Relaxed structures: Ir(001) on CaWO4(112) (scheelite structure)

The metal film is strained to fit the substrate, and the learned potential PET-MAD placed it. DFT then relaxed the substrate's upper half and the film's two nearest planes, with the rest of the film rigid.

The substrate's slab alone (12 Ca, 48 O and 12 W atoms), relaxed in r2SCAN+rVV10:
72
Lattice="-7.3773 6.7313 0 -7.3773 -6.7313 0 0 0 27.6733" pbc="T T F"
O -9.117 -0.855 5.5
O -1.74 -0.855 5.5
O -8.802 -4.587 6.403
O -8.802 2.145 6.403
O -7.004 -2.366 6.609
O -7.004 4.365 6.609
O -5.85 -4.973 6.784
O -5.85 1.758 6.784
W -7.329 -4.004 7.193
W -9.269 -0.667 7.193
W -1.892 -0.667 7.193
W -7.329 2.727 7.193
Ca -13.045 -0.562 7.32
Ca -5.668 -0.562 7.32
Ca -10.98 2.586 7.294
Ca -3.603 2.586 7.294
O -10.798 0.295 7.413
O -3.421 0.295 7.413
O -9.688 -2.28 7.883
O -9.688 4.451 7.883
O -7.765 0.026 7.971
O -0.388 0.026 7.971
O -5.164 -2.688 8.538
O -5.164 4.043 8.538
O -7.637 -4.003 8.974
O -7.637 2.728 8.974
O -12.547 0.037 9.501
O -5.17 0.037 9.501
O -10.751 2.286 9.597
O -3.374 2.286 9.597
O -9.601 -0.321 10.017
O -2.223 -0.321 10.017
Ca -7.377 -6.064 10.288
Ca -9.222 -2.698 10.288
W -5.533 -2.698 10.288
W -11.066 0.667 10.288
Ca -7.377 0.667 10.288
W -3.689 0.667 10.288
Ca -9.222 4.033 10.288
W -5.533 4.033 10.288
O -6.985 -1.702 10.573
O -6.985 5.03 10.573
O -5.848 -4.313 10.99
O -5.847 2.418 10.99
O -11.428 -2.069 11.074
O -4.051 -2.069 11.074
O -8.962 -4.759 11.601
O -8.962 1.973 11.601
O -11.436 0.657 12.037
O -4.058 0.657 12.037
O -8.831 -2.055 12.603
O -8.831 4.676 12.603
O -14.289 0.252 12.698
O -6.912 0.252 12.698
O -5.797 -2.322 13.176
O -5.797 4.41 13.176
Ca -5.618 -4.614 13.288
Ca -10.929 -1.468 13.256
Ca -3.552 -1.468 13.256
Ca -5.618 2.117 13.288
W -9.269 -4.757 13.383
W -7.33 -1.362 13.386
W -9.269 1.974 13.383
W -7.329 5.369 13.386
O -10.748 2.944 13.791
O -3.37 2.944 13.791
O -9.597 0.337 13.967
O -2.22 0.337 13.967
O -7.797 -4.174 14.174
O -7.797 2.557 14.174
O -7.491 -1.174 15.078
O -7.491 5.558 15.078

The strained film alone (52 Ir atoms), relaxed in r2SCAN+rVV10:
52
Lattice="-7.3773 6.7313 0 -7.3773 -6.7313 0 0 0 27.6733" pbc="T T F"
Ir -9.207 -3.671 17.383
Ir -6.37 -3.153 17.383
Ir -3.533 -2.635 17.383
Ir -12.612 -1.6 17.383
Ir -9.775 -1.082 17.383
Ir -6.938 -0.564 17.383
Ir -4.1 -0.046 17.383
Ir -1.263 0.471 17.383
Ir -13.18 0.989 17.383
Ir -10.342 1.507 17.383
Ir -7.505 2.025 17.383
Ir -4.668 2.542 17.383
Ir -8.072 4.614 17.383
Ir -7.504 -4.707 19.159
Ir -4.667 -4.189 19.159
Ir -10.909 -2.636 19.159
Ir -8.071 -2.118 19.159
Ir -5.234 -1.601 19.159
Ir -2.397 -1.083 19.159
Ir -11.476 -0.047 19.159
Ir -8.639 0.471 19.159
Ir -5.802 0.988 19.159
Ir -2.964 1.506 19.159
Ir -9.206 3.06 19.159
Ir -6.369 3.577 19.159
Ir -6.937 6.166 19.159
Ir -9.206 -3.67 21.06
Ir -6.369 -3.153 21.06
Ir -3.531 -2.635 21.06
Ir -12.611 -1.599 21.06
Ir -9.774 -1.082 21.06
Ir -6.936 -0.564 21.06
Ir -4.099 -0.046 21.06
Ir -1.262 0.472 21.06
Ir -13.179 0.99 21.06
Ir -10.341 1.507 21.06
Ir -7.504 2.025 21.06
Ir -4.666 2.543 21.06
Ir -8.071 4.614 21.06
Ir -7.504 -4.706 22.977
Ir -4.666 -4.188 22.977
Ir -10.909 -2.635 22.977
Ir -8.071 -2.117 22.977
Ir -5.234 -1.599 22.977
Ir -2.396 -1.082 22.977
Ir -11.476 -0.046 22.977
Ir -8.639 0.472 22.977
Ir -5.801 0.99 22.977
Ir -2.964 1.507 22.977
Ir -9.206 3.061 22.977
Ir -6.369 3.579 22.977
Ir -6.936 6.168 22.977
